Relaxed structures from a DFT study of P on Se's site in free-standing monolayer MoSSe (Janus 2H)

They can include metastable forms and reference structures, such as a clean host or a free molecule. Learned potentials proposed many of the starting structures, and made any amorphous part.

A slab (Mo36PS36Se35, charge +2, net moment 3 μB), relaxed in r2SCAN+rVV10:
108
Lattice="19.4219 0 0 -9.7109 16.8198 0 0 0 19" pbc="T T F"
Se 9.713 1.871 7.846
Se 8.089 4.67 7.848
Se 11.331 4.673 7.849
Se 6.472 7.473 7.848
Se 9.713 7.476 7.848
Se -4.855 10.279 7.849
Se -1.619 10.276 7.845
Se 1.618 10.28 7.845
Se 4.859 10.278 7.844
Se 8.095 10.279 7.848
Se -3.239 13.083 7.846
Se 0.002 13.083 7.844
Se 3.239 13.081 7.845
Se -1.618 15.884 7.846
Se 1.618 15.888 7.845
Se 3.221 1.859 7.879
Se 6.467 1.869 7.852
Se 12.955 1.869 7.856
Se 16.203 1.866 7.878
Se -1.608 4.66 7.878
Se 1.601 4.659 7.88
Se 4.846 4.666 7.86
Se 14.578 4.668 7.863
Se -3.236 7.47 7.856
Se 0 7.478 7.853
Se 3.234 7.469 7.85
Se 12.949 7.47 7.851
Se 11.326 10.282 7.85
Se -6.477 13.085 7.855
Se 6.478 13.089 7.853
Se 9.714 13.094 7.863
Se -8.097 15.901 7.878
Se -4.854 15.884 7.856
Se 4.857 15.886 7.852
Se 8.101 15.904 7.88
P 0.001 1.87 8.101
Mo 6.483 0 9.544
Mo 9.707 0.002 9.538
Mo 8.093 2.798 9.54
Mo 11.332 2.807 9.542
Mo 6.476 5.608 9.544
Mo 9.706 5.608 9.541
Mo 12.949 5.6 9.546
Mo -1.617 8.411 9.544
Mo 1.623 8.417 9.542
Mo 4.85 8.412 9.538
Mo 8.093 8.404 9.54
Mo 11.334 8.413 9.541
Mo 14.561 8.413 9.543
Mo -3.231 11.217 9.539
Mo -0.005 11.217 9.537
Mo 3.24 11.207 9.537
Mo 6.478 11.215 9.54
Mo 9.705 11.216 9.546
Mo 12.949 11.207 9.543
Mo -4.855 14.015 9.545
Mo -1.616 14.01 9.538
Mo 1.623 14.02 9.537
Mo 4.849 14.016 9.542
Mo 3.234 16.813 9.543
Mo 0.006 0.012 9.597
Mo -1.609 2.8 9.596
Mo 1.605 2.792 9.593
Mo 4.854 2.799 9.557
Mo 14.566 2.8 9.559
Mo -3.23 5.611 9.561
Mo -0.006 5.625 9.561
Mo 3.233 5.607 9.556
Mo -8.084 14.02 9.56
Mo 8.088 14.017 9.558
Mo -6.462 16.807 9.564
Mo 6.465 16.816 9.56
S 3.258 1.849 11.091
S 6.482 1.865 11.07
S 9.712 1.869 11.063
S 12.94 1.864 11.068
S 16.165 1.853 11.093
S -1.614 4.695 11.095
S 1.61 4.697 11.087
S 4.856 4.673 11.074
S 8.092 4.67 11.064
S 11.326 4.672 11.066
S 14.566 4.675 11.077
S -3.239 7.487 11.069
S 0.003 7.497 11.074
S 3.238 7.483 11.069
S 6.472 7.477 11.063
S 9.712 7.476 11.063
S 12.946 7.474 11.066
S -4.852 10.28 11.064
S -1.617 10.283 11.064
S 1.619 10.285 11.061
S 4.857 10.279 11.062
S 8.09 10.275 11.065
S 11.327 10.278 11.066
S -6.465 13.073 11.071
S -3.232 13.08 11.065
S 0.003 13.083 11.061
S 3.233 13.077 11.062
S 6.465 13.077 11.068
S 9.713 13.081 11.075
S -8.069 15.876 11.097
S -4.836 15.876 11.075
S -1.612 15.881 11.063
S 1.613 15.884 11.064
S 4.842 15.877 11.074
S 8.072 15.877 11.092
S 0.001 1.872 11.156

A slab (Mo36PS36Se35, charge +1), relaxed in r2SCAN+rVV10:
108
Lattice="19.4219 0 0 -9.7109 16.8198 0 0 0 19" pbc="T T F"
Se 9.712 1.87 7.845
Se 8.09 4.672 7.85
Se 6.474 7.471 7.849
Se 9.712 7.475 7.847
Se -4.856 10.277 7.845
Se -1.619 10.279 7.844
Se 1.62 10.279 7.843
Se 4.857 10.278 7.844
Se 8.096 10.282 7.849
Se 11.328 10.281 7.85
Se -3.236 13.08 7.844
Se 0.001 13.082 7.84
Se 3.237 13.081 7.843
Se -1.616 15.885 7.844
Se 1.618 15.886 7.844
Se 3.219 1.864 7.892
Se 6.47 1.869 7.859
Se 12.954 1.869 7.86
Se 16.205 1.864 7.893
Se -1.605 4.658 7.893
Se 1.606 4.657 7.892
Se 4.845 4.665 7.869
Se 11.334 4.672 7.851
Se 14.578 4.665 7.87
Se -3.234 7.469 7.86
Se 0 7.479 7.858
Se 3.235 7.47 7.858
Se 12.95 7.472 7.85
Se -6.476 13.086 7.859
Se 6.478 13.086 7.858
Se 9.712 13.095 7.869
Se -8.097 15.903 7.892
Se -4.851 15.883 7.858
Se 4.852 15.883 7.859
Se 8.099 15.904 7.892
P 0 1.869 8.1
Mo 8.097 2.803 9.541
Mo 11.326 2.803 9.542
Mo 6.473 5.605 9.546
Mo 9.712 5.606 9.539
Mo 12.95 5.606 9.547
Mo -4.856 8.413 9.542
Mo -1.618 8.42 9.545
Mo 1.619 8.419 9.544
Mo 4.859 8.413 9.54
Mo 8.093 8.41 9.538
Mo 11.33 8.409 9.539
Mo -6.471 11.209 9.541
Mo -3.235 11.214 9.536
Mo 0.001 11.216 9.533
Mo 3.236 11.214 9.534
Mo 6.472 11.209 9.54
Mo 9.712 11.215 9.546
Mo -4.846 14.011 9.545
Mo -1.615 14.014 9.533
Mo 1.616 14.014 9.533
Mo 4.848 14.011 9.544
Mo -3.228 16.814 9.545
Mo 0.001 16.817 9.536
Mo 3.229 16.815 9.545
Mo 0.002 0.018 9.608
Mo -1.603 2.795 9.609
Mo 1.602 2.793 9.607
Mo 4.86 2.797 9.566
Mo 14.565 2.797 9.567
Mo -3.233 5.611 9.567
Mo 0.001 5.628 9.569
Mo 3.234 5.612 9.565
Mo -8.085 14.016 9.566
Mo 8.086 14.017 9.566
Mo -6.454 16.809 9.569
Mo 6.455 16.808 9.57
S 16.164 1.85 11.088
S 3.259 1.85 11.087
S 6.49 1.862 11.063
S 9.711 1.865 11.059
S 12.933 1.862 11.064
S -1.612 4.7 11.089
S 1.614 4.699 11.087
S 4.862 4.675 11.072
S 8.097 4.672 11.061
S 11.326 4.672 11.062
S 14.561 4.675 11.074
S -3.238 7.492 11.063
S 0.001 7.504 11.07
S 3.24 7.492 11.062
S 6.477 7.478 11.06
S 9.711 7.475 11.058
S 12.946 7.478 11.062
S -4.852 10.28 11.059
S -1.616 10.29 11.059
S 1.618 10.29 11.058
S 4.853 10.28 11.058
S 8.091 10.275 11.06
S 11.332 10.275 11.061
S -6.46 13.072 11.062
S -3.225 13.077 11.059
S 0.001 13.082 11.055
S 3.227 13.077 11.059
S 6.462 13.071 11.062
S 9.712 13.075 11.072
S -8.065 15.875 11.088
S -4.83 15.87 11.07
S -1.608 15.878 11.059
S 1.61 15.878 11.059
S 4.831 15.87 11.071
S 8.067 15.876 11.087
S 0 1.869 11.16

A slab (Mo36PS36Se35, charge +1), relaxed in r2SCAN+rVV10:
108
Lattice="19.4219 0 0 -9.7109 16.8198 0 0 0 19" pbc="T T F"
Se 3.26 1.87 7.887
Se 6.488 1.867 7.86
Se 9.711 1.867 7.857
Se 12.934 1.866 7.862
Se 16.161 1.869 7.888
Se -1.632 4.691 7.888
Se 1.631 4.691 7.887
Se 4.863 4.676 7.878
Se 8.095 4.674 7.855
Se 11.327 4.673 7.855
Se 14.559 4.676 7.879
Se -3.243 7.487 7.86
Se 0 7.466 7.884
Se 3.243 7.488 7.86
Se 6.477 7.476 7.855
Se 9.711 7.475 7.854
Se 12.945 7.476 7.855
Se -4.855 10.278 7.856
Se -1.617 10.277 7.859
Se 1.617 10.278 7.859
Se 4.855 10.279 7.857
Se 8.093 10.275 7.855
Se 11.329 10.275 7.855
Se -6.466 13.07 7.86
Se -3.236 13.083 7.859
Se 0 13.081 7.861
Se 3.237 13.083 7.86
Se 6.466 13.07 7.861
Se 9.711 13.072 7.879
Se -8.082 15.864 7.887
Se -4.863 15.889 7.883
Se -1.619 15.884 7.859
Se 1.62 15.884 7.86
Se 4.863 15.889 7.885
Se 8.082 15.864 7.888
P -0.001 1.868 8.628
Mo 9.711 5.607 9.547
Mo 8.093 8.409 9.547
Mo 11.329 8.409 9.547
Mo -3.236 11.213 9.549
Mo 12.949 11.204 9.55
Mo 3.229 0.004 9.587
Mo 6.484 0.003 9.558
Mo 12.938 0.003 9.559
Mo 16.193 0.004 9.588
Mo 4.889 2.792 9.57
Mo 8.1 2.805 9.55
Mo 11.321 2.805 9.551
Mo 14.533 2.792 9.572
Mo 1.781 2.896 9.635
Mo 17.641 2.897 9.636
Mo -3.245 5.64 9.571
Mo 0 5.597 9.587
Mo 3.245 5.64 9.571
Mo 6.486 5.613 9.553
Mo 12.935 5.613 9.553
Mo -1.627 8.416 9.558
Mo 1.627 8.416 9.558
Mo 4.862 8.415 9.551
Mo 14.56 8.415 9.55
Mo 0 11.212 9.552
Mo 3.236 11.213 9.55
Mo 6.473 11.204 9.551
Mo 9.711 11.198 9.553
Mo -8.067 13.992 9.571
Mo -4.854 14.005 9.557
Mo -1.619 14.016 9.551
Mo 1.619 14.016 9.552
Mo 4.854 14.005 9.559
Mo 8.067 13.992 9.572
Mo 9.711 16.631 9.635
Mo 0 16.818 9.55
S 0 1.868 11.019
S 3.317 1.865 11.145
S 6.506 1.867 11.087
S 9.711 1.868 11.074
S 12.915 1.867 11.088
S 16.105 1.865 11.146
S -1.655 4.742 11.146
S 1.656 4.742 11.145
S 4.877 4.684 11.079
S 8.101 4.675 11.075
S 11.321 4.676 11.075
S 14.545 4.684 11.079
S -3.252 7.504 11.087
S 0 7.489 11.082
S 3.252 7.503 11.087
S 6.482 7.48 11.075
S 9.711 7.475 11.069
S 12.94 7.48 11.075
S -4.855 10.279 11.073
S -1.62 10.285 11.078
S 1.619 10.285 11.078
S 4.855 10.278 11.075
S 8.092 10.269 11.075
S 11.331 10.269 11.075
S -6.456 13.054 11.087
S -3.232 13.077 11.077
S 0 13.081 11.074
S 3.232 13.077 11.079
S 6.457 13.054 11.088
S 9.711 13.056 11.079
S -8.049 15.817 11.145
S 8.05 15.817 11.146
S -4.843 15.877 11.081
S -1.612 15.882 11.078
S 1.612 15.882 11.079
S 4.843 15.877 11.083

A slab (Mo36PS36Se35, charge +1, net moment 2 μB), relaxed in r2SCAN+rVV10:
108
Lattice="19.4219 0 0 -9.7109 16.8198 0 0 0 19" pbc="T T F"
Se 9.71 1.87 7.847
Se 8.09 4.674 7.85
Se 11.334 4.671 7.85
Se 6.474 7.471 7.85
Se 9.71 7.475 7.848
Se 12.95 7.474 7.849
Se -4.858 10.277 7.846
Se -1.618 10.28 7.845
Se 1.62 10.277 7.845
Se 4.856 10.277 7.846
Se 8.096 10.282 7.85
Se 11.329 10.279 7.849
Se -3.236 13.08 7.845
Se -0.001 13.081 7.843
Se 3.238 13.082 7.845
Se -1.617 15.887 7.845
Se 1.619 15.884 7.845
Se 3.219 1.865 7.883
Se 6.47 1.868 7.856
Se 12.955 1.871 7.856
Se 16.205 1.863 7.883
Se -1.604 4.66 7.881
Se 1.606 4.653 7.885
Se 4.844 4.665 7.865
Se 14.575 4.666 7.863
Se -3.233 7.468 7.857
Se -0.001 7.477 7.855
Se 3.235 7.471 7.855
Se -6.476 13.088 7.856
Se 6.479 13.085 7.854
Se 9.71 13.093 7.864
Se -8.095 15.902 7.882
Se -4.856 15.885 7.858
Se 4.852 15.883 7.853
Se 8.101 15.906 7.884
P -0.005 1.868 8.089
Mo 8.094 2.806 9.541
Mo 11.326 2.801 9.541
Mo 6.472 5.603 9.545
Mo 9.714 5.606 9.54
Mo 12.949 5.608 9.545
Mo -4.854 8.411 9.541
Mo -1.619 8.419 9.543
Mo 1.619 8.413 9.543
Mo 4.859 8.41 9.54
Mo 8.092 8.412 9.539
Mo 11.329 8.408 9.54
Mo -6.474 11.213 9.541
Mo -3.237 11.211 9.537
Mo 0.003 11.214 9.535
Mo 3.236 11.215 9.537
Mo 6.472 11.21 9.54
Mo 9.715 11.214 9.545
Mo -4.846 14.011 9.544
Mo -1.617 14.017 9.536
Mo 1.615 14.013 9.535
Mo 4.854 14.013 9.542
Mo -3.231 16.815 9.544
Mo 0.003 16.818 9.537
Mo 3.231 16.818 9.543
Mo 0.009 0.017 9.598
Mo -1.605 2.799 9.597
Mo 1.605 2.789 9.6
Mo 4.86 2.796 9.561
Mo 14.568 2.799 9.56
Mo -3.234 5.606 9.56
Mo 0.001 5.622 9.563
Mo 3.232 5.613 9.56
Mo -8.088 14.016 9.56
Mo 8.087 14.019 9.559
Mo -6.463 16.814 9.565
Mo 6.454 16.808 9.562
S 16.168 1.849 11.089
S 3.259 1.855 11.095
S 6.488 1.862 11.069
S 9.709 1.866 11.063
S 12.939 1.866 11.067
S -1.612 4.701 11.092
S 1.616 4.692 11.091
S 4.856 4.673 11.075
S 8.096 4.674 11.066
S 11.329 4.67 11.065
S 14.561 4.673 11.076
S -3.237 7.484 11.067
S -0.002 7.497 11.074
S 3.24 7.489 11.069
S 6.477 7.475 11.065
S 9.709 7.475 11.063
S 12.948 7.479 11.066
S -4.856 10.279 11.063
S -1.617 10.288 11.064
S 1.62 10.284 11.063
S 4.852 10.279 11.063
S 8.093 10.279 11.065
S 11.332 10.274 11.066
S -6.463 13.076 11.068
S -3.228 13.076 11.064
S -0.002 13.081 11.06
S 3.232 13.08 11.062
S 6.467 13.073 11.068
S 9.708 13.078 11.075
S -8.065 15.873 11.094
S -4.838 15.874 11.074
S -1.61 15.883 11.064
S 1.615 15.879 11.063
S 4.834 15.873 11.074
S 8.071 15.881 11.088
S -0.004 1.868 11.157

A slab (Mo36PS36Se35, net moment 1 μB), relaxed in r2SCAN+rVV10:
108
Lattice="19.4219 0 0 -9.7109 16.8198 0 0 0 19" pbc="T T F"
Se -1.618 10.279 7.85
Se 1.62 10.279 7.85
Se -3.236 13.081 7.85
Se 0.001 13.082 7.848
Se 3.237 13.081 7.849
Se -1.617 15.885 7.85
Se 1.618 15.885 7.849
Se 3.22 1.864 7.884
Se 6.469 1.869 7.86
Se 9.711 1.87 7.851
Se 12.954 1.869 7.858
Se 16.204 1.863 7.882
Se -1.604 4.659 7.883
Se 1.606 4.659 7.884
Se 4.846 4.666 7.867
Se 8.09 4.672 7.855
Se 11.333 4.672 7.854
Se 14.577 4.666 7.866
Se -3.234 7.47 7.859
Se 0.001 7.479 7.859
Se 3.235 7.47 7.86
Se 6.474 7.472 7.855
Se 9.712 7.475 7.854
Se 12.95 7.472 7.855
Se -4.856 10.278 7.851
Se 4.857 10.277 7.851
Se 8.095 10.281 7.855
Se 11.328 10.281 7.855
Se -6.476 13.086 7.86
Se 6.478 13.086 7.859
Se 9.712 13.093 7.867
Se -8.096 15.903 7.884
Se -4.852 15.883 7.859
Se 4.853 15.883 7.857
Se 8.098 15.903 7.883
P 0.001 1.869 8.101
Mo 9.712 -0.001 9.54
Mo 8.095 2.802 9.544
Mo 11.329 2.802 9.543
Mo 6.472 5.605 9.548
Mo 9.712 5.606 9.544
Mo 12.951 5.605 9.548
Mo -4.855 8.411 9.544
Mo -1.618 8.416 9.546
Mo 1.619 8.417 9.546
Mo 4.857 8.411 9.544
Mo 8.093 8.41 9.544
Mo 11.33 8.41 9.544
Mo -6.472 11.212 9.544
Mo -3.235 11.213 9.541
Mo 0.001 11.215 9.54
Mo 3.237 11.213 9.54
Mo 6.473 11.212 9.544
Mo 9.712 11.215 9.548
Mo -4.849 14.013 9.546
Mo -1.616 14.015 9.54
Mo 1.617 14.015 9.539
Mo 4.85 14.013 9.545
Mo -3.23 16.816 9.546
Mo 3.232 16.816 9.545
Mo 0.001 0.013 9.596
Mo -1.607 2.797 9.596
Mo 1.608 2.796 9.597
Mo 4.857 2.797 9.562
Mo 14.567 2.797 9.56
Mo -3.232 5.609 9.561
Mo 0.001 5.624 9.564
Mo 3.233 5.61 9.561
Mo -8.087 14.018 9.561
Mo 8.088 14.018 9.561
Mo -6.458 16.811 9.564
Mo 6.459 16.811 9.562
S 3.256 1.851 11.09
S 6.485 1.864 11.069
S 9.712 1.867 11.065
S 12.939 1.864 11.068
S 16.167 1.85 11.089
S -1.612 4.697 11.09
S 1.613 4.697 11.09
S 4.857 4.672 11.076
S 8.095 4.671 11.068
S 11.329 4.671 11.067
S 14.566 4.672 11.075
S -3.237 7.485 11.069
S 0.001 7.497 11.075
S 3.239 7.486 11.069
S 6.475 7.477 11.068
S 9.712 7.475 11.066
S 12.948 7.476 11.067
S -4.853 10.279 11.066
S -1.617 10.286 11.066
S 1.619 10.286 11.066
S 4.855 10.28 11.065
S 8.092 10.278 11.068
S 11.331 10.277 11.068
S -6.464 13.076 11.069
S -3.23 13.078 11.066
S 0.001 13.082 11.063
S 3.231 13.079 11.065
S 6.466 13.076 11.069
S 9.711 13.081 11.076
S -8.067 15.878 11.09
S -4.836 15.874 11.075
S -1.611 15.881 11.065
S 1.613 15.881 11.065
S 4.837 15.874 11.074
S 8.068 15.878 11.089
S 0 1.869 11.152

A slab (Mo36PS36Se35, charge +1), relaxed in HSE06:
108
Lattice="19.289 0 0 -9.6445 16.7047 0 0 0 19" pbc="T T F"
Se 9.644 1.859 7.849
Se -4.825 10.207 7.85
Se -1.609 10.211 7.848
Se 1.609 10.211 7.848
Se 4.825 10.207 7.849
Se -3.213 12.99 7.848
Se 0 12.992 7.844
Se 3.213 12.99 7.847
Se -1.605 15.776 7.848
Se 1.604 15.776 7.847
Se 3.212 1.846 7.9
Se 16.079 1.847 7.899
Se 6.43 1.856 7.863
Se 12.859 1.857 7.863
Se -1.599 4.643 7.899
Se 1.597 4.641 7.899
Se 4.813 4.635 7.875
Se 8.034 4.642 7.855
Se 11.254 4.642 7.855
Se 14.474 4.636 7.875
Se -3.216 7.424 7.864
Se -0.001 7.436 7.862
Se 3.215 7.425 7.863
Se 6.43 7.421 7.855
Se 9.644 7.424 7.853
Se 12.859 7.421 7.855
Se 8.04 10.209 7.855
Se 11.249 10.209 7.855
Se -6.43 12.992 7.864
Se 6.43 12.992 7.863
Se 9.645 13.001 7.875
Se -8.03 15.782 7.899
Se -4.813 15.77 7.863
Se 4.811 15.77 7.861
Se 8.032 15.785 7.899
P -0.001 1.855 8.184
Mo 9.645 -0.001 9.532
Mo 8.042 2.785 9.538
Mo 11.246 2.785 9.538
Mo 6.429 5.568 9.544
Mo 9.644 5.569 9.537
Mo 12.859 5.568 9.544
Mo -4.826 8.357 9.539
Mo -1.609 8.365 9.541
Mo 1.608 8.365 9.541
Mo 4.826 8.356 9.538
Mo 8.038 8.352 9.537
Mo 11.25 8.351 9.537
Mo -6.428 11.131 9.539
Mo -3.214 11.137 9.532
Mo 0 11.14 9.53
Mo 3.214 11.137 9.532
Mo 6.428 11.13 9.538
Mo 9.644 11.136 9.544
Mo -4.812 13.913 9.541
Mo -1.604 13.919 9.53
Mo 1.604 13.918 9.53
Mo 4.813 13.913 9.54
Mo -3.203 16.699 9.541
Mo 3.203 16.7 9.54
Mo 0.004 0.002 9.609
Mo -1.605 2.786 9.609
Mo 1.602 2.78 9.608
Mo 4.833 2.776 9.564
Mo 14.459 2.777 9.564
Mo -3.215 5.578 9.564
Mo 0 5.597 9.566
Mo 3.212 5.581 9.564
Mo -8.027 13.915 9.565
Mo 8.026 13.918 9.564
Mo -6.405 16.69 9.567
Mo 6.404 16.69 9.565
S 0 12.992 11.047
S 3.246 1.834 11.08
S 6.45 1.848 11.056
S 12.839 1.85 11.056
S 16.044 1.834 11.08
S 9.644 1.853 11.052
S 4.829 4.644 11.065
S 8.041 4.641 11.054
S 11.247 4.641 11.055
S 14.458 4.645 11.066
S -1.605 4.679 11.082
S 1.604 4.678 11.079
S -3.219 7.445 11.056
S 3.219 7.445 11.056
S 6.433 7.427 11.055
S 9.644 7.424 11.052
S 12.855 7.427 11.055
S 0 7.459 11.063
S -4.82 10.209 11.052
S -1.607 10.221 11.051
S 1.607 10.221 11.051
S 4.82 10.209 11.052
S 8.035 10.203 11.055
S 11.253 10.203 11.055
S -6.413 12.978 11.056
S -3.203 12.986 11.052
S 3.204 12.986 11.051
S 6.414 12.978 11.056
S 9.644 12.983 11.067
S -8.002 15.759 11.082
S -4.792 15.759 11.063
S -1.596 15.77 11.051
S 1.597 15.77 11.051
S 4.792 15.759 11.062
S 8.003 15.761 11.079
S 0 1.856 11.156

A slab (Mo36PS36Se35, net moment 1 μB), relaxed in HSE06:
108
Lattice="19.289 0 0 -9.6445 16.7047 0 0 0 19" pbc="T T F"
Se 16.089 1.85 7.888
Se 3.202 1.85 7.892
Se 6.424 1.856 7.868
Se 9.644 1.857 7.858
Se 12.864 1.855 7.864
Se -1.595 4.631 7.889
Se 1.596 4.631 7.891
Se 4.813 4.635 7.876
Se 8.034 4.64 7.862
Se 11.254 4.64 7.86
Se 14.476 4.635 7.871
Se -3.212 7.42 7.865
Se 0.001 7.426 7.869
Se 3.213 7.42 7.868
Se 6.428 7.422 7.863
Se 9.644 7.424 7.859
Se 12.861 7.422 7.86
Se -4.823 10.209 7.859
Se -1.607 10.209 7.859
Se 1.608 10.208 7.859
Se 4.823 10.208 7.86
Se 8.039 10.211 7.862
Se 11.25 10.211 7.862
Se -6.432 12.997 7.868
Se -3.215 12.993 7.859
Se 0 12.992 7.857
Se 3.215 12.992 7.859
Se 6.433 12.996 7.867
Se 9.645 13.003 7.875
Se -8.038 15.792 7.892
Se -4.822 15.777 7.87
Se -1.608 15.777 7.859
Se 1.607 15.776 7.858
Se 4.822 15.775 7.867
Se 8.04 15.791 7.89
P 0 1.856 8.162
Mo 9.645 -0.001 9.541
Mo 8.038 2.784 9.544
Mo 11.251 2.783 9.541
Mo 6.428 5.567 9.548
Mo 9.645 5.568 9.541
Mo 12.861 5.567 9.544
Mo -4.822 8.354 9.542
Mo -1.608 8.358 9.546
Mo 1.608 8.358 9.547
Mo 4.823 8.354 9.545
Mo 8.038 8.352 9.543
Mo 11.252 8.352 9.541
Mo -6.429 11.135 9.543
Mo -3.214 11.137 9.541
Mo 0 11.138 9.541
Mo 3.215 11.137 9.542
Mo 6.429 11.135 9.545
Mo 9.644 11.138 9.547
Mo -4.817 13.917 9.547
Mo -1.606 13.92 9.541
Mo 1.606 13.92 9.54
Mo 4.818 13.917 9.546
Mo -3.21 16.702 9.548
Mo 3.21 16.702 9.545
Mo 1.612 2.786 9.601
Mo 4.824 2.778 9.562
Mo 14.466 2.778 9.557
Mo 17.677 2.787 9.598
Mo -3.211 5.572 9.558
Mo 0 5.582 9.565
Mo 3.211 5.572 9.562
Mo -8.032 13.922 9.561
Mo 8.032 13.922 9.561
Mo -6.417 16.698 9.568
Mo 6.418 16.697 9.563
Mo 9.645 16.7 9.6
S 3.239 1.839 11.093
S 16.05 1.839 11.087
S 0 1.856 11.143
S 6.44 1.852 11.065
S 9.645 1.855 11.057
S 12.85 1.853 11.061
S 4.824 4.642 11.07
S 8.04 4.64 11.059
S 11.251 4.64 11.057
S 14.465 4.641 11.066
S -1.605 4.669 11.089
S 1.604 4.67 11.091
S -3.217 7.434 11.062
S -0.001 7.444 11.068
S 3.217 7.435 11.065
S 6.431 7.425 11.06
S 9.645 7.424 11.057
S 12.859 7.425 11.057
S -4.821 10.208 11.057
S -1.607 10.214 11.059
S 1.607 10.215 11.06
S 4.821 10.209 11.059
S 8.037 10.207 11.06
S 11.253 10.206 11.059
S -6.422 12.985 11.064
S -3.209 12.989 11.059
S 0 12.993 11.057
S 3.21 12.99 11.059
S 6.422 12.986 11.065
S 9.644 12.99 11.069
S -8.01 15.765 11.092
S -4.805 15.767 11.07
S -1.601 15.773 11.059
S 1.603 15.774 11.058
S 4.805 15.767 11.067
S 8.01 15.765 11.09

A slab (Mo36PS36Se35, charge -1), relaxed in r2SCAN+rVV10:
108
Lattice="19.4219 0 0 -9.7109 16.8198 0 0 0 19" pbc="T T F"
Se 3.198 1.87 7.883
Se 6.46 1.869 7.862
Se 9.711 1.868 7.855
Se 12.962 1.868 7.86
Se 16.226 1.87 7.881
Se -1.599 4.637 7.881
Se 1.6 4.637 7.883
Se 4.842 4.664 7.868
Se 8.088 4.67 7.858
Se 11.334 4.67 7.857
Se 14.581 4.664 7.866
Se -3.23 7.464 7.86
Se 0.001 7.467 7.862
Se 3.231 7.463 7.861
Se 6.471 7.472 7.858
Se 9.711 7.475 7.856
Se 12.952 7.472 7.857
Se -4.855 10.278 7.855
Se -1.618 10.276 7.854
Se 1.619 10.276 7.854
Se 4.856 10.278 7.855
Se 8.094 10.282 7.857
Se 11.329 10.283 7.857
Se -6.48 13.094 7.862
Se -3.239 13.083 7.854
Se 0 13.082 7.851
Se 3.24 13.083 7.853
Se 6.482 13.093 7.86
Se 9.713 13.098 7.867
Se -8.112 15.92 7.884
Se -4.863 15.89 7.864
Se -1.621 15.886 7.854
Se 1.621 15.886 7.853
Se 4.865 15.889 7.861
Se 8.116 15.918 7.881
P -0.001 1.868 7.992
Mo 8.091 2.8 9.546
Mo 11.332 2.799 9.545
Mo 6.471 5.604 9.55
Mo 9.712 5.604 9.545
Mo 12.952 5.604 9.548
Mo -4.852 8.409 9.545
Mo -1.616 8.413 9.548
Mo 1.617 8.413 9.548
Mo 4.853 8.409 9.546
Mo 8.092 8.41 9.545
Mo 11.331 8.41 9.545
Mo -6.472 11.216 9.546
Mo -3.235 11.214 9.543
Mo 0 11.214 9.542
Mo 3.236 11.214 9.543
Mo 6.473 11.215 9.546
Mo 9.711 11.217 9.549
Mo -4.852 14.017 9.549
Mo -1.617 14.015 9.542
Mo 1.618 14.015 9.541
Mo 4.854 14.016 9.547
Mo -3.235 16.817 9.549
Mo 0.001 16.817 9.543
Mo 3.237 16.815 9.547
Mo 0.002 0.03 9.595
Mo -1.592 2.789 9.595
Mo 1.593 2.788 9.596
Mo 4.85 2.8 9.561
Mo 14.574 2.799 9.558
Mo -3.23 5.603 9.559
Mo 0 5.614 9.565
Mo 3.231 5.603 9.56
Mo -8.091 14.024 9.56
Mo 8.093 14.023 9.559
Mo -6.467 16.817 9.567
Mo 6.47 16.816 9.563
S 0 1.869 11.149
S 3.246 1.857 11.096
S 6.477 1.865 11.074
S 9.712 1.865 11.066
S 12.947 1.863 11.071
S 16.176 1.854 11.093
S -1.611 4.687 11.094
S 1.611 4.687 11.094
S 4.854 4.671 11.078
S 8.093 4.669 11.068
S 11.331 4.669 11.067
S 14.569 4.67 11.075
S -3.234 7.479 11.072
S 0 7.489 11.078
S 3.235 7.48 11.072
S 6.472 7.476 11.068
S 9.712 7.474 11.067
S 12.951 7.475 11.068
S -4.853 10.279 11.067
S -1.617 10.283 11.067
S 1.618 10.283 11.067
S 4.854 10.28 11.067
S 8.091 10.28 11.068
S 11.332 10.28 11.068
S -6.469 13.081 11.073
S -3.232 13.08 11.067
S 0.001 13.082 11.065
S 3.234 13.081 11.066
S 6.47 13.081 11.072
S 9.711 13.084 11.077
S -8.076 15.884 11.095
S -4.843 15.879 11.079
S -1.614 15.882 11.067
S 1.616 15.882 11.066
S 4.846 15.878 11.076
S 8.078 15.884 11.093
